Relaxed structures from a DFT study of B on Al's site at the inversion domain boundary of the type IDB* on (10-10) in AlN (P63mc)

They can include metastable forms and reference structures, such as a clean host or a free molecule. Learned potentials proposed many of the starting structures, and made any amorphous part.

A guest at one site (Al167BN168), relaxed in r2SCAN:
336
Lattice="9.3213 0 0 0 9.9579 0 0 0 37.7299" pbc="T T T"
N 3.108 3.03 0.887
N 6.214 3.029 0.905
N 9.32 3.03 0.887
Al 0 4.93 0.886
Al 3.106 4.93 0.886
Al 6.214 4.93 0.894
N 3.108 8.009 0.881
N 6.214 8.008 0.886
N 9.32 8.009 0.881
Al 3.108 9.91 0.879
Al 6.214 9.911 0.884
Al 9.32 9.91 0.879
N 1.553 0.539 1.772
N 4.66 0.542 1.779
N 7.768 0.542 1.779
Al 1.553 2.439 1.78
Al 4.653 2.442 1.801
Al 7.775 2.442 1.801
N 1.553 5.52 1.783
N 4.657 5.516 1.79
N 7.771 5.516 1.79
Al 1.553 7.418 1.777
Al 4.658 7.417 1.781
Al 7.77 7.417 1.781
N 1.553 3.035 3.568
N 4.64 3.028 3.613
N 7.788 3.028 3.613
Al 1.553 4.932 3.58
Al 4.654 4.931 3.591
Al 7.774 4.931 3.591
N 1.553 8.002 3.572
N 4.655 8.006 3.576
N 7.773 8.006 3.576
Al 1.553 9.904 3.564
Al 4.658 9.91 3.571
Al 7.77 9.91 3.571
N 0.003 0.545 4.45
N 3.104 0.545 4.45
N 6.214 0.538 4.461
Al 0.042 2.434 4.502
Al 3.064 2.434 4.502
Al 6.214 2.434 4.474
N 0.006 5.507 4.496
N 3.101 5.507 4.496
N 6.214 5.521 4.469
Al 0.004 7.415 4.475
Al 3.103 7.415 4.475
Al 6.214 7.417 4.459
Al 0.007 0.002 6.252
Al 3.1 0.002 6.252
N 6.214 3.04 6.265
Al 0.048 4.884 6.3
Al 3.059 4.884 6.3
Al 6.214 4.93 6.266
N 6.214 8.015 6.255
N 0.012 8.064 6.26
N 3.094 8.064 6.26
Al 6.214 9.911 6.261
N 0.18 2.965 6.36
N 2.926 2.965 6.36
N 4.661 0.545 7.115
N 7.767 0.545 7.115
N 1.553 0.728 7.059
B 1.553 2.373 7.111
Al 4.618 2.458 7.122
Al 7.81 2.458 7.122
N 4.642 5.5 7.116
N 7.786 5.5 7.116
N 1.553 5.562 7.13
Al 1.553 7.446 7.115
Al 4.647 7.438 7.109
Al 7.781 7.438 7.109
N 1.553 2.605 8.773
Al 1.553 0.701 8.936
Al 4.663 0.648 8.99
Al 7.765 0.648 8.99
N 4.665 2.566 8.987
N 7.763 2.566 8.987
Al 1.553 5.637 8.994
Al 4.657 5.623 8.995
Al 7.771 5.623 8.995
N 4.657 7.542 8.986
N 7.771 7.542 8.987
N 1.553 7.559 8.99
N 0.015 0.078 9.832
N 3.091 0.078 9.832
Al 0.02 3.154 9.776
Al 3.087 3.154 9.776
Al 6.214 3.153 9.844
Al 0.004 8.143 9.843
Al 3.103 8.143 9.843
Al 6.214 8.125 9.845
N 6.214 0.057 9.856
N 0.005 5.041 9.854
N 3.101 5.041 9.854
N 6.214 5.042 9.859
Al 0.007 0.667 11.633
Al 3.099 0.667 11.633
Al 6.214 0.664 11.648
N 0.017 2.565 11.598
N 3.089 2.565 11.598
N 6.214 2.559 11.64
Al 0.001 5.643 11.647
Al 3.106 5.643 11.647
N 0 7.543 11.642
N 3.107 7.543 11.642
N 6.214 7.539 11.648
Al 6.214 5.641 11.653
N 1.553 0.072 12.535
N 4.654 0.075 12.531
N 7.774 0.075 12.531
Al 4.65 3.147 12.517
Al 7.778 3.147 12.517
Al 1.553 3.153 12.521
N 4.657 5.048 12.538
N 7.771 5.048 12.538
N 1.553 5.053 12.54
Al 1.553 8.129 12.538
Al 4.659 8.129 12.538
Al 7.769 8.129 12.538
Al 1.553 0.661 14.33
Al 4.657 0.661 14.329
Al 7.77 0.661 14.329
N 1.553 2.561 14.32
N 4.655 2.561 14.319
N 7.773 2.561 14.319
Al 1.553 5.64 14.335
Al 4.659 5.638 14.333
Al 7.769 5.638 14.333
N 1.553 7.54 14.334
N 4.66 7.539 14.333
N 7.768 7.539 14.333
N 0 0.071 15.229
N 3.106 0.071 15.229
N 6.214 0.072 15.225
Al 0.001 3.149 15.225
Al 3.105 3.149 15.225
Al 6.214 3.147 15.217
N 0 5.049 15.232
N 3.106 5.049 15.232
N 6.214 5.048 15.229
Al 0 8.128 15.232
Al 3.107 8.128 15.232
Al 6.214 8.128 15.23
Al 0 0.658 17.025
Al 3.107 0.658 17.025
Al 6.214 0.658 17.022
N 0 2.559 17.021
N 3.106 2.559 17.021
N 6.214 2.559 17.016
Al 0 5.637 17.027
Al 3.107 5.637 17.027
Al 6.214 5.636 17.025
N 0 7.538 17.026
N 3.107 7.538 17.026
N 6.214 7.537 17.025
N 1.553 0.069 17.924
N 4.661 0.069 17.923
N 7.767 0.069 17.923
Al 1.553 3.147 17.922
Al 4.661 3.147 17.92
Al 7.767 3.146 17.92
N 1.553 5.047 17.925
N 4.661 5.047 17.924
N 7.767 5.047 17.924
Al 1.553 8.126 17.925
Al 4.661 8.126 17.924
Al 7.767 8.126 17.924
Al 1.553 0.656 19.72
Al 4.661 0.656 19.719
Al 7.767 0.656 19.719
N 1.553 2.556 19.718
N 4.661 2.557 19.716
N 7.767 2.557 19.716
Al 1.553 5.635 19.721
Al 4.661 5.634 19.72
Al 7.767 5.634 19.72
N 1.553 7.535 19.72
N 4.661 7.535 19.72
N 7.767 7.535 19.72
N -0.001 0.067 20.619
N 3.107 0.067 20.619
N 6.214 0.066 20.619
Al -0.001 3.145 20.617
Al 3.107 3.145 20.617
Al 6.214 3.145 20.617
N -0.001 5.045 20.619
N 3.107 5.045 20.619
N 6.214 5.045 20.619
Al 0 8.124 20.618
Al 3.107 8.124 20.618
Al 6.214 8.124 20.618
Al 0 0.652 22.416
Al 3.107 0.652 22.416
Al 6.214 0.652 22.416
N 0 2.554 22.413
N 3.107 2.554 22.413
N 6.214 2.554 22.413
Al 0 5.631 22.417
Al 3.107 5.631 22.417
Al 6.214 5.631 22.417
N 0 7.533 22.414
N 3.107 7.533 22.414
N 6.214 7.533 22.414
N 1.553 0.064 23.314
N 4.66 0.064 23.314
N 7.767 0.064 23.314
Al 1.553 3.145 23.308
Al 4.66 3.145 23.308
Al 7.767 3.145 23.308
N 1.553 5.043 23.314
N 4.66 5.043 23.314
N 7.767 5.043 23.314
Al 1.553 8.124 23.308
Al 4.66 8.124 23.308
Al 7.767 8.124 23.308
Al 1.553 0.654 25.117
Al 4.66 0.654 25.117
Al 7.767 0.654 25.117
N 1.553 2.545 25.106
N 4.66 2.545 25.106
N 7.767 2.545 25.106
Al 1.553 5.633 25.117
Al 4.66 5.633 25.118
Al 7.767 5.633 25.118
N 1.553 7.524 25.106
N 4.66 7.524 25.106
N 7.767 7.524 25.106
N 0 0.071 25.984
N 3.107 0.071 25.984
N 6.214 0.071 25.984
Al 0 3.129 25.978
Al 3.107 3.129 25.978
Al 6.214 3.129 25.978
N 0 5.05 25.985
N 3.107 5.05 25.985
N 6.214 5.05 25.984
Al 0 8.108 25.978
Al 3.107 8.108 25.978
Al 6.214 8.108 25.978
N 0 3.028 27.86
N 3.107 3.028 27.86
N 6.214 3.028 27.86
Al 0 4.949 27.867
Al 3.107 4.949 27.867
Al 6.214 4.949 27.867
N 0 8.007 27.86
N 3.107 8.007 27.86
N 6.214 8.007 27.86
Al 0 9.929 27.866
Al 3.107 9.929 27.866
Al 6.214 9.929 27.866
N 1.553 0.555 28.738
N 4.66 0.555 28.738
N 7.767 0.555 28.738
Al 1.553 2.446 28.728
Al 4.66 2.446 28.727
Al 7.768 2.446 28.727
N 1.553 5.533 28.739
N 4.66 5.534 28.738
N 7.767 5.534 28.738
Al 1.553 7.425 28.727
Al 4.66 7.425 28.727
Al 7.768 7.425 28.727
N 1.553 3.035 30.531
N 4.66 3.035 30.53
N 7.767 3.035 30.53
Al 1.553 4.933 30.537
Al 4.66 4.933 30.536
Al 7.767 4.933 30.536
N 1.553 8.014 30.53
N 4.66 8.014 30.529
N 7.767 8.014 30.529
Al 1.553 9.913 30.536
Al 4.66 9.913 30.536
Al 7.767 9.913 30.536
N 0 0.546 31.43
N 3.107 0.546 31.43
N 6.214 0.546 31.429
Al -0.001 2.448 31.429
Al 3.107 2.448 31.429
Al 6.214 2.448 31.428
N 0 5.524 31.431
N 3.107 5.524 31.431
N 6.214 5.524 31.431
Al 0 7.426 31.427
Al 3.107 7.426 31.427
Al 6.214 7.426 31.427
N 3.108 3.033 33.227
N 6.214 3.034 33.226
N 9.32 3.033 33.227
Al -0.001 4.934 33.227
Al 3.107 4.934 33.227
Al 6.214 4.934 33.227
N -0.001 8.012 33.225
N 3.107 8.012 33.225
N 6.214 8.012 33.224
Al -0.001 9.913 33.226
Al 3.107 9.913 33.226
Al 6.214 9.913 33.225
N 1.553 0.544 34.123
N 4.661 0.544 34.124
N 7.767 0.544 34.124
Al 1.553 2.444 34.125
Al 4.662 2.444 34.127
Al 7.766 2.445 34.127
N 1.553 5.522 34.125
N 4.661 5.522 34.127
N 7.767 5.522 34.127
Al 1.553 7.423 34.123
Al 4.661 7.423 34.124
Al 7.767 7.423 34.124
N 1.553 3.031 35.922
N 4.663 3.032 35.924
N 7.765 3.032 35.924
Al 1.553 4.932 35.921
Al 4.661 4.932 35.923
Al 7.767 4.932 35.923
N 1.553 8.01 35.918
N 4.662 8.01 35.919
N 7.766 8.01 35.919
Al 1.553 9.911 35.918
Al 4.661 9.912 35.919
Al 7.766 9.912 35.919
N -0.001 0.542 36.815
N 3.107 0.542 36.815
N 6.214 0.543 36.819
Al 3.108 2.442 36.82
Al 6.214 2.443 36.831
Al 9.32 2.442 36.82
N 0 5.52 36.82
N 3.107 5.52 36.82
N 6.214 5.519 36.826
Al -0.001 7.421 36.816
Al 3.107 7.421 36.816
Al 6.214 7.42 36.82

A guest at one site (Al167BN168), relaxed in r2SCAN:
336
Lattice="9.3213 0 0 0 9.9579 0 0 0 37.7299" pbc="T T T"
N 0 3.045 0.881
N 3.102 3.042 0.886
N 6.218 3.042 0.886
Al 0 4.945 0.88
Al 3.104 4.944 0.882
Al 6.216 4.944 0.882
N 0 8.023 0.883
N 3.104 8.025 0.884
N 6.217 8.025 0.884
Al 0 9.922 0.896
Al 3.098 9.925 0.899
Al 6.223 9.925 0.899
N 1.538 0.555 1.816
N 4.66 0.555 1.781
N 7.782 0.555 1.816
Al 1.547 2.455 1.786
Al 4.66 2.454 1.777
Al 7.774 2.455 1.786
N 1.551 5.533 1.779
N 4.66 5.535 1.773
N 7.769 5.533 1.779
Al 1.552 7.435 1.782
Al 4.66 7.435 1.775
Al 7.769 7.435 1.782
N 1.536 3.04 3.581
N 4.66 3.049 3.569
N 7.785 3.04 3.581
Al 4.66 4.948 3.567
Al 1.541 4.953 3.577
Al 7.779 4.953 3.577
N 1.557 8.03 3.573
N 4.66 8.023 3.569
N 7.764 8.03 3.573
Al 1.539 9.923 3.627
Al 4.66 9.925 3.574
Al 7.781 9.923 3.627
N 3.11 0.565 4.46
N 6.211 0.565 4.46
Al 0 2.42 4.498
Al 3.104 2.458 4.455
Al 6.216 2.458 4.455
N 3.105 5.532 4.458
N 6.216 5.532 4.458
N 0 5.583 4.47
Al 3.107 7.429 4.458
Al 6.214 7.429 4.458
Al 0 7.491 4.478
N 0 0.493 4.657
N 0 3.095 6.246
N 3.109 8.043 6.248
N 6.211 8.043 6.248
N 0 8.245 6.25
B 0 9.891 6.247
Al 3.067 9.924 6.243
Al 6.253 9.924 6.243
N 3.089 3.045 6.255
N 6.232 3.045 6.255
Al 3.092 4.949 6.259
Al 6.229 4.949 6.259
Al 0 4.968 6.253
N 1.375 0.477 7.016
N 7.945 0.477 7.016
N 4.66 0.548 7.101
Al 1.514 2.423 7.078
Al 7.807 2.423 7.078
Al 4.66 2.47 7.107
N 4.66 5.521 7.107
N 1.541 5.589 7.095
N 7.779 5.589 7.095
Al 4.66 7.448 7.11
Al 1.534 7.526 7.11
Al 7.787 7.526 7.11
Al 1.515 0.594 8.941
Al 7.805 0.594 8.941
Al 4.66 0.641 8.979
N 1.552 2.516 8.953
N 7.768 2.516 8.953
N 4.66 2.56 8.983
Al 1.549 5.64 8.973
Al 4.66 5.609 8.986
Al 7.772 5.64 8.973
N 4.66 7.53 8.989
N 1.549 7.556 8.993
N 7.772 7.556 8.993
N 3.094 0.05 9.823
N 6.226 0.05 9.823
Al 0 3.122 9.82
Al 3.095 3.129 9.828
Al 6.225 3.129 9.828
N 0 5.021 9.838
N 3.096 5.025 9.841
N 6.225 5.025 9.841
Al 3.109 8.12 9.847
Al 6.212 8.12 9.847
N 0 0.04 9.867
Al 0 8.119 9.865
Al 3.099 0.648 11.63
Al 6.221 0.648 11.63
Al 0 0.651 11.648
N 0 2.548 11.631
N 3.103 2.544 11.632
N 6.218 2.544 11.632
Al 0 5.617 11.643
Al 3.104 5.623 11.642
Al 6.216 5.623 11.642
N 3.106 7.523 11.644
N 6.214 7.523 11.644
N 0 7.515 11.653
N 1.554 0.054 12.537
N 4.66 0.057 12.522
N 7.767 0.054 12.537
Al 1.553 3.132 12.533
Al 4.66 3.13 12.527
Al 7.768 3.132 12.533
N 1.553 5.032 12.538
N 4.66 5.033 12.532
N 7.767 5.032 12.538
Al 1.553 8.11 12.542
Al 4.66 8.112 12.537
Al 7.767 8.11 12.542
Al 1.554 0.645 14.333
Al 4.66 0.645 14.324
Al 7.766 0.645 14.333
N 1.553 2.545 14.33
N 4.66 2.545 14.326
N 7.768 2.545 14.33
Al 1.553 5.623 14.334
Al 4.66 5.623 14.33
Al 7.767 5.623 14.334
N 1.554 7.523 14.337
N 4.66 7.524 14.333
N 7.767 7.523 14.337
N 0 0.056 15.231
N 3.109 0.056 15.229
N 6.212 0.056 15.229
Al 0 3.134 15.23
Al 3.107 3.133 15.228
Al 6.213 3.133 15.228
N 0 5.034 15.232
N 3.108 5.034 15.231
N 6.213 5.034 15.231
Al 0 8.113 15.234
Al 3.108 8.113 15.232
Al 6.213 8.113 15.232
Al 0 0.645 17.027
Al 3.108 0.646 17.025
Al 6.213 0.646 17.025
N 0 2.546 17.026
N 3.107 2.546 17.024
N 6.213 2.546 17.024
Al 0 5.624 17.028
Al 3.107 5.624 17.027
Al 6.213 5.624 17.027
N 0 7.525 17.029
N 3.107 7.525 17.028
N 6.213 7.525 17.028
N 1.554 0.057 17.925
N 4.66 0.057 17.926
N 7.767 0.057 17.925
Al 1.554 3.135 17.924
Al 4.66 3.135 17.924
Al 7.767 3.135 17.924
N 1.554 5.036 17.926
N 4.66 5.036 17.926
N 7.767 5.036 17.926
Al 1.553 8.114 17.926
Al 4.66 8.114 17.926
Al 7.767 8.114 17.926
Al 1.553 0.646 19.721
Al 4.66 0.646 19.722
Al 7.767 0.646 19.721
N 1.553 2.547 19.72
N 4.66 2.547 19.72
N 7.767 2.547 19.72
Al 1.553 5.625 19.722
Al 4.66 5.625 19.722
Al 7.767 5.625 19.722
N 1.553 7.526 19.722
N 4.66 7.526 19.722
N 7.767 7.526 19.722
N 0 0.058 20.62
N 3.107 0.058 20.621
N 6.214 0.058 20.621
Al 0 3.137 20.619
Al 3.107 3.137 20.619
Al 6.214 3.137 20.619
N 0 5.037 20.621
N 3.107 5.037 20.621
N 6.214 5.037 20.621
Al 0 8.116 20.62
Al 3.107 8.116 20.62
Al 6.214 8.116 20.62
Al 0 0.647 22.418
Al 3.107 0.647 22.418
Al 6.214 0.647 22.418
N 0 2.548 22.416
N 3.107 2.548 22.416
N 6.214 2.548 22.416
Al 0 5.625 22.418
Al 3.107 5.625 22.418
Al 6.214 5.625 22.418
N 0 7.527 22.416
N 3.107 7.527 22.416
N 6.214 7.527 22.416
N 1.553 0.06 23.316
N 4.66 0.06 23.316
N 7.767 0.06 23.316
Al 1.553 3.14 23.31
Al 4.66 3.14 23.31
Al 7.767 3.14 23.31
N 1.553 5.039 23.316
N 4.66 5.039 23.316
N 7.767 5.039 23.316
Al 1.553 8.119 23.31
Al 4.66 8.119 23.31
Al 7.767 8.119 23.31
Al 1.553 0.652 25.118
Al 4.66 0.652 25.118
Al 7.767 0.652 25.118
N 1.553 2.543 25.108
N 4.66 2.543 25.108
N 7.767 2.543 25.108
Al 1.553 5.631 25.118
Al 4.66 5.631 25.118
Al 7.767 5.631 25.118
N 1.553 7.522 25.108
N 4.66 7.522 25.108
N 7.767 7.522 25.108
N 0 0.07 25.986
N 3.107 0.07 25.986
N 6.214 0.07 25.986
Al 0 3.128 25.979
Al 3.107 3.128 25.979
Al 6.214 3.128 25.979
N 0 5.049 25.985
N 3.107 5.049 25.985
N 6.214 5.049 25.985
Al 0 8.107 25.98
Al 3.107 8.107 25.98
Al 6.214 8.107 25.98
N 0 3.03 27.862
N 3.107 3.03 27.861
N 6.214 3.03 27.861
Al 0 4.951 27.867
Al 3.107 4.951 27.867
Al 6.214 4.951 27.867
N 0 8.009 27.862
N 3.107 8.009 27.862
N 6.214 8.009 27.862
Al 0 9.93 27.868
Al 3.107 9.93 27.868
Al 6.214 9.93 27.868
N 1.553 0.557 28.74
N 4.66 0.557 28.74
N 7.767 0.557 28.74
Al 1.553 2.448 28.729
Al 4.66 2.448 28.728
Al 7.767 2.448 28.728
N 1.553 5.536 28.738
N 4.66 5.536 28.738
N 7.767 5.536 28.738
Al 1.553 7.427 28.729
Al 4.66 7.427 28.728
Al 7.767 7.427 28.729
N 1.553 3.04 30.531
N 4.66 3.04 30.531
N 7.767 3.04 30.531
Al 1.553 4.938 30.537
Al 4.66 4.938 30.536
Al 7.767 4.938 30.537
N 1.553 8.019 30.531
N 4.66 8.019 30.531
N 7.767 8.019 30.531
Al 1.553 9.917 30.538
Al 4.66 9.917 30.538
Al 7.767 9.917 30.538
N 0 0.551 31.432
N 3.107 0.551 31.433
N 6.214 0.551 31.433
Al 0 2.453 31.428
Al 3.107 2.453 31.429
Al 6.214 2.453 31.429
N 0 5.53 31.43
N 3.107 5.53 31.43
N 6.214 5.53 31.43
Al 0 7.432 31.428
Al 3.107 7.432 31.429
Al 6.214 7.432 31.429
N 0 3.041 33.225
N 3.107 3.041 33.226
N 6.213 3.041 33.226
Al 0 4.942 33.226
Al 3.107 4.942 33.227
Al 6.214 4.942 33.227
N 0 8.02 33.225
N 3.107 8.02 33.226
N 6.213 8.02 33.226
Al 0 9.921 33.228
Al 3.107 9.921 33.23
Al 6.213 9.921 33.23
N 1.553 0.552 34.128
N 4.66 0.552 34.132
N 7.768 0.552 34.128
Al 1.553 2.453 34.124
Al 4.66 2.453 34.127
Al 7.767 2.453 34.124
N 1.553 5.531 34.123
N 4.66 5.531 34.125
N 7.767 5.531 34.123
Al 1.553 7.432 34.124
Al 4.66 7.433 34.126
Al 7.767 7.432 34.124
N 1.553 3.042 35.919
N 4.66 3.041 35.923
N 7.768 3.042 35.919
Al 1.553 4.943 35.918
Al 4.66 4.943 35.921
Al 7.768 4.943 35.918
N 1.553 8.022 35.919
N 4.66 8.022 35.922
N 7.768 8.022 35.919
Al 1.552 9.922 35.924
Al 4.66 9.923 35.931
Al 7.768 9.922 35.924
N 0 0.553 36.827
N 3.102 0.553 36.829
N 6.218 0.553 36.829
Al 0 2.454 36.818
Al 3.105 2.453 36.821
Al 6.216 2.453 36.821
N 0 5.533 36.815
N 3.106 5.533 36.817
N 6.215 5.533 36.817
Al 0 7.433 36.818
Al 3.106 7.434 36.819
Al 6.215 7.434 36.819

A guest at one site (Al167BN168), relaxed in r2SCAN:
336
Lattice="9.3213 0 0 0 9.9579 0 0 0 37.7299" pbc="T T T"
N -0.001 3.044 0.875
N 3.087 3.035 0.919
N 6.233 3.035 0.919
Al -0.001 4.94 0.882
Al 3.1 4.937 0.892
Al 6.219 4.937 0.892
N -0.001 8.011 0.878
N 3.102 8.014 0.882
N 6.218 8.014 0.882
Al -0.001 9.912 0.874
Al 3.102 9.917 0.882
Al 6.217 9.916 0.882
N 4.66 0.545 1.772
N 1.547 0.552 1.767
N 7.773 0.552 1.767
Al 1.511 2.443 1.812
Al 4.66 2.443 1.786
Al 7.808 2.443 1.812
N 1.548 5.519 1.794
N 4.66 5.527 1.773
N 7.771 5.519 1.794
Al 1.549 7.431 1.785
Al 4.66 7.426 1.771
Al 7.771 7.431 1.785
Al 1.536 0.022 3.571
Al 7.783 0.022 3.571
N 4.66 3.035 3.576
Al 1.513 4.901 3.586
Al 4.66 4.938 3.565
Al 7.807 4.901 3.586
N 4.66 8.012 3.565
N 1.54 8.065 3.569
N 7.779 8.065 3.569
Al 4.66 9.918 3.565
N 1.381 2.97 3.663
N 7.939 2.97 3.663
N -0.001 0.757 4.449
B -0.001 2.411 4.448
N 3.089 5.515 4.444
N 6.23 5.515 4.444
Al -0.001 7.442 4.446
Al 3.093 7.426 4.442
Al 6.226 7.426 4.442
N 3.108 0.554 4.455
N 6.211 0.554 4.455
Al 3.067 2.444 4.462
Al 6.252 2.444 4.462
N -0.001 5.567 4.452
N -0.001 2.977 6.03
Al -0.001 0.013 6.224
N 3.109 3.05 6.24
N 6.21 3.05 6.24
Al -0.001 4.897 6.201
Al 3.103 4.936 6.25
Al 6.217 4.936 6.25
N 3.103 8.018 6.238
N 6.216 8.018 6.238
N -0.001 8.07 6.223
Al 3.108 9.908 6.248
Al 6.212 9.908 6.248
Al 1.536 2.452 7.042
Al 7.783 2.452 7.042
N 1.556 0.542 7.1
N 4.66 0.535 7.109
N 7.763 0.542 7.1
Al 4.66 2.457 7.1
N 1.533 5.506 7.099
N 4.66 5.521 7.108
N 7.787 5.506 7.099
Al 1.54 7.442 7.094
Al 4.66 7.439 7.103
Al 7.78 7.442 7.094
N 1.54 2.576 8.94
N 7.78 2.576 8.94
Al 4.66 0.641 8.987
Al 1.55 0.653 8.974
Al 7.769 0.653 8.974
N 4.66 2.561 8.977
Al 1.547 5.616 8.98
Al 4.66 5.622 8.988
Al 7.772 5.616 8.98
N 1.55 7.536 8.973
N 4.66 7.543 8.982
N 7.769 7.536 8.973
N -0.001 0.061 9.847
N 3.1 0.06 9.849
N 6.219 0.06 9.849
Al -0.001 3.149 9.833
Al 3.099 3.146 9.826
Al 6.221 3.146 9.826
N 3.103 5.036 9.849
N 6.216 5.036 9.849
Al -0.001 8.126 9.839
Al 3.102 8.125 9.84
Al 6.217 8.125 9.84
N -0.001 5.037 9.857
Al -0.001 0.656 11.646
Al 3.104 0.657 11.646
Al 6.216 0.657 11.646
N -0.001 2.554 11.635
N 3.102 2.555 11.632
N 6.218 2.555 11.632
Al 3.105 5.635 11.647
Al 6.215 5.635 11.647
N -0.001 7.536 11.642
N 3.105 7.534 11.642
N 6.215 7.534 11.642
Al -0.001 5.638 11.65
N 1.552 0.065 12.541
N 4.66 0.066 12.538
N 7.768 0.065 12.541
Al 1.552 3.142 12.535
Al 4.66 3.141 12.529
Al 7.768 3.142 12.535
N 1.552 5.044 12.542
N 4.66 5.043 12.538
N 7.767 5.044 12.542
Al 1.552 8.122 12.54
Al 4.66 8.121 12.537
Al 7.767 8.122 12.54
Al 1.552 0.654 14.337
Al 4.66 0.654 14.335
Al 7.767 0.654 14.337
N 1.552 2.554 14.333
N 4.66 2.555 14.329
N 7.767 2.554 14.333
Al 1.553 5.633 14.338
Al 4.66 5.632 14.335
Al 7.767 5.633 14.338
N 1.553 7.533 14.336
N 4.66 7.533 14.334
N 7.767 7.533 14.336
N -0.001 0.065 15.235
N 3.107 0.065 15.234
N 6.213 0.065 15.234
Al -0.001 3.143 15.233
Al 3.107 3.143 15.231
Al 6.213 3.143 15.231
N -0.001 5.043 15.235
N 3.107 5.043 15.234
N 6.213 5.043 15.234
Al -0.001 8.122 15.235
Al 3.107 8.122 15.234
Al 6.213 8.122 15.234
Al -0.001 0.653 17.03
Al 3.106 0.653 17.03
Al 6.213 0.653 17.03
N -0.001 2.554 17.029
N 3.107 2.554 17.027
N 6.213 2.554 17.027
Al -0.001 5.632 17.031
Al 3.106 5.632 17.03
Al 6.213 5.632 17.03
N -0.001 7.533 17.03
N 3.106 7.533 17.029
N 6.213 7.533 17.029
N 1.553 0.064 17.929
N 4.66 0.064 17.929
N 7.767 0.064 17.929
Al 1.553 3.142 17.928
Al 4.66 3.142 17.927
Al 7.767 3.142 17.928
N 1.553 5.043 17.929
N 4.66 5.043 17.929
N 7.767 5.043 17.929
Al 1.553 8.121 17.929
Al 4.66 8.121 17.929
Al 7.767 8.121 17.929
Al 1.553 0.652 19.725
Al 4.66 0.652 19.725
Al 7.767 0.652 19.725
N 1.553 2.553 19.723
N 4.66 2.553 19.723
N 7.767 2.553 19.723
Al 1.553 5.631 19.725
Al 4.66 5.631 19.725
Al 7.767 5.631 19.725
N 1.553 7.532 19.724
N 4.66 7.532 19.724
N 7.767 7.532 19.724
N -0.001 0.063 20.624
N 3.106 0.063 20.624
N 6.213 0.063 20.624
Al -0.001 3.142 20.622
Al 3.106 3.142 20.622
Al 6.213 3.142 20.622
N -0.001 5.042 20.624
N 3.106 5.042 20.624
N 6.213 5.042 20.624
Al -0.001 8.121 20.622
Al 3.106 8.121 20.623
Al 6.213 8.121 20.623
Al -0.001 0.65 22.421
Al 3.106 0.65 22.421
Al 6.213 0.65 22.421
N -0.001 2.552 22.418
N 3.106 2.552 22.419
N 6.213 2.552 22.419
Al -0.001 5.629 22.421
Al 3.106 5.629 22.421
Al 6.213 5.629 22.421
N -0.001 7.531 22.419
N 3.106 7.531 22.419
N 6.213 7.531 22.419
N 1.553 0.063 23.319
N 4.66 0.063 23.319
N 7.767 0.063 23.319
Al 1.553 3.144 23.313
Al 4.66 3.144 23.313
Al 7.767 3.144 23.313
N 1.553 5.042 23.319
N 4.66 5.042 23.319
N 7.767 5.042 23.319
Al 1.553 8.122 23.313
Al 4.66 8.123 23.313
Al 7.767 8.122 23.313
Al 1.553 0.654 25.121
Al 4.66 0.654 25.121
Al 7.767 0.654 25.121
N 1.553 2.544 25.111
N 4.66 2.544 25.11
N 7.767 2.544 25.111
Al 1.553 5.632 25.121
Al 4.66 5.632 25.121
Al 7.767 5.632 25.121
N 1.553 7.523 25.11
N 4.66 7.523 25.11
N 7.767 7.523 25.11
N -0.001 0.071 25.988
N 3.106 0.071 25.988
N 6.213 0.071 25.988
Al -0.001 3.129 25.982
Al 3.106 3.129 25.982
Al 6.213 3.129 25.982
N -0.001 5.05 25.989
N 3.106 5.05 25.988
N 6.213 5.05 25.988
Al -0.001 8.108 25.982
Al 3.106 8.108 25.981
Al 6.213 8.108 25.981
N -0.001 3.029 27.865
N 3.106 3.03 27.864
N 6.213 3.03 27.864
Al -0.001 4.95 27.871
Al 3.106 4.95 27.87
Al 6.213 4.95 27.87
N -0.001 8.008 27.864
N 3.106 8.008 27.863
N 6.213 8.008 27.863
Al -0.001 9.93 27.87
Al 3.106 9.93 27.87
Al 6.213 9.93 27.87
N 1.553 0.556 28.741
N 4.66 0.556 28.741
N 7.767 0.556 28.741
Al 1.553 2.447 28.732
Al 4.66 2.447 28.731
Al 7.767 2.447 28.732
N 1.553 5.535 28.742
N 4.66 5.535 28.742
N 7.767 5.535 28.742
Al 1.553 7.426 28.73
Al 4.66 7.426 28.73
Al 7.767 7.426 28.73
N 1.553 3.038 30.535
N 4.66 3.038 30.534
N 7.766 3.038 30.535
Al 1.553 4.936 30.54
Al 4.66 4.936 30.539
Al 7.766 4.936 30.54
N 1.553 8.017 30.533
N 4.66 8.017 30.532
N 7.766 8.017 30.533
Al 1.553 9.915 30.539
Al 4.66 9.915 30.539
Al 7.766 9.915 30.539
N -0.001 0.549 31.432
N 3.107 0.549 31.433
N 6.213 0.549 31.433
Al -0.001 2.45 31.432
Al 3.107 2.45 31.433
Al 6.212 2.45 31.433
N -0.001 5.527 31.433
N 3.107 5.527 31.434
N 6.213 5.527 31.434
Al -0.001 7.429 31.429
Al 3.107 7.429 31.43
Al 6.213 7.429 31.43
N -0.001 3.037 33.23
N 3.109 3.037 33.232
N 6.211 3.037 33.232
Al -0.001 4.937 33.229
Al 3.107 4.937 33.23
Al 6.212 4.937 33.23
N -0.001 8.016 33.226
N 3.107 8.016 33.227
N 6.212 8.016 33.227
Al -0.001 9.917 33.227
Al 3.107 9.917 33.229
Al 6.212 9.917 33.229
N 1.553 0.548 34.124
N 4.66 0.548 34.129
N 7.766 0.548 34.124
Al 1.554 2.448 34.128
Al 4.66 2.449 34.138
Al 7.766 2.448 34.128
N 1.553 5.526 34.126
N 4.66 5.525 34.132
N 7.767 5.526 34.126
Al 1.553 7.427 34.123
Al 4.66 7.427 34.127
Al 7.767 7.427 34.123
N 1.554 3.037 35.924
N 4.66 3.035 35.942
N 7.766 3.037 35.924
Al 1.553 4.936 35.921
Al 4.66 4.936 35.929
Al 7.767 4.936 35.921
N 1.553 8.016 35.918
N 4.66 8.015 35.923
N 7.766 8.016 35.918
Al 1.554 9.916 35.918
Al 4.66 9.918 35.924
Al 7.766 9.916 35.918
N -0.001 0.546 36.813
N 3.105 0.549 36.82
N 6.215 0.549 36.82
Al -0.001 2.447 36.818
Al 3.099 2.449 36.838
Al 6.221 2.449 36.838
N -0.001 5.527 36.817
N 3.103 5.523 36.824
N 6.216 5.523 36.824
Al -0.001 7.426 36.814
Al 3.104 7.425 36.819
Al 6.215 7.425 36.819
